Relaxed crystal structures

AgAlO2 (I-4m2), relaxed in r2SCAN:
{"group": "I-4m2", "cell": {"a": 3.005, "c": 12.054}, "sites": [["Ag", "2c", 0, 0.5, 0.25], ["Al", "2a", 0, 0, 0], ["O", "4f", 0, 0.5, 0.0775]]}

AgAlO2 (P42/mcm), relaxed in r2SCAN:
{"group": "P4_2/mcm", "cell": {"a": 4.672, "c": 5.252}, "sites": [["Ag", "2c", 0.5, 0.5, 0], ["Al", "2b", 0, 0, 0.25], ["O", "4i", 0.1836, 0.1836, 0]]}

AgAlO2 (P2/m), relaxed in r2SCAN:
{"group": "P2/m", "cell": {"a": 6.533, "b": 2.807, "c": 9.805, "beta": 102.24}, "sites": [["Ag", "1d", 0.5, 0, 0], ["Ag", "1c", 0, 0, 0.5], ["Ag", "1g", 0.5, 0, 0.5], ["Al", "1a", 0, 0, 0], ["Al", "2n", 0.1949, 0.5, 0.2293], ["O", "2n", 0.0553, 0.5, 0.8843], ["O", "2m", 0.2831, 0, 0.1325], ["O", "2m", 0.2062, 0, 0.3618]]}

AgAlO2 (P31m), relaxed in r2SCAN:
{"group": "P31m", "cell": {"a": 5.56, "c": 8.948}, "sites": [["Ag", "3c", 0.4037, 0, 0.5], ["Ag", "1a", 0, 0, 0.2834], ["Al", "2b", "1/3", "2/3", 0.1807], ["Al", "2b", "1/3", "2/3", 0.8059], ["O", "2b", "1/3", "2/3", -0.0048], ["O", "3c", 0.421, 0, 0.2601], ["O", "3c", 0.4407, 0, 0.7294]]}

AgAlO2 (P6/mmm), relaxed in r2SCAN:
{"group": "P6/mmm", "cell": {"a": 5.702, "c": 8.89}, "sites": [["Ag", "1a", 0, 0, 0], ["Ag", "3f", 0.5, 0, 0], ["Al", "4h", "1/3", "2/3", 0.3116], ["O", "2d", "1/3", "2/3", 0.5], ["O", "6i", 0.5, 0, 0.231]]}

AgAlO2 (C2/m), relaxed in r2SCAN:
{"group": "C2/m", "cell": {"a": 5.544, "b": 9.433, "c": 9.322, "beta": 106.5}, "sites": [["Ag", "4h", 0, 0.211, 0.5], ["Ag", "4i", 0.8295, 0, 0.6833], ["Al", "8j", 0.0826, 0.3358, 0.1874], ["O", "4g", 0, 0.3276, 0], ["O", "4i", 0.5426, 0, 0.2676], ["O", "8j", 0.9101, 0.2093, 0.2656]]}

AgAlO2 (Fmmm), relaxed in r2SCAN:
{"group": "Fmmm", "cell": {"a": 5.679, "b": 9.788, "c": 17.452}, "sites": [["Ag", "8f", 0.25, 0.25, 0.25], ["Ag", "8i", 0, 0, 0.2221], ["Al", "16m", 0, 0.3394, 0.0959], ["O", "8h", 0, 0.3463, 0], ["O", "8i", 0, 0, 0.3545], ["O", "16j", 0.25, 0.25, 0.1331]]}
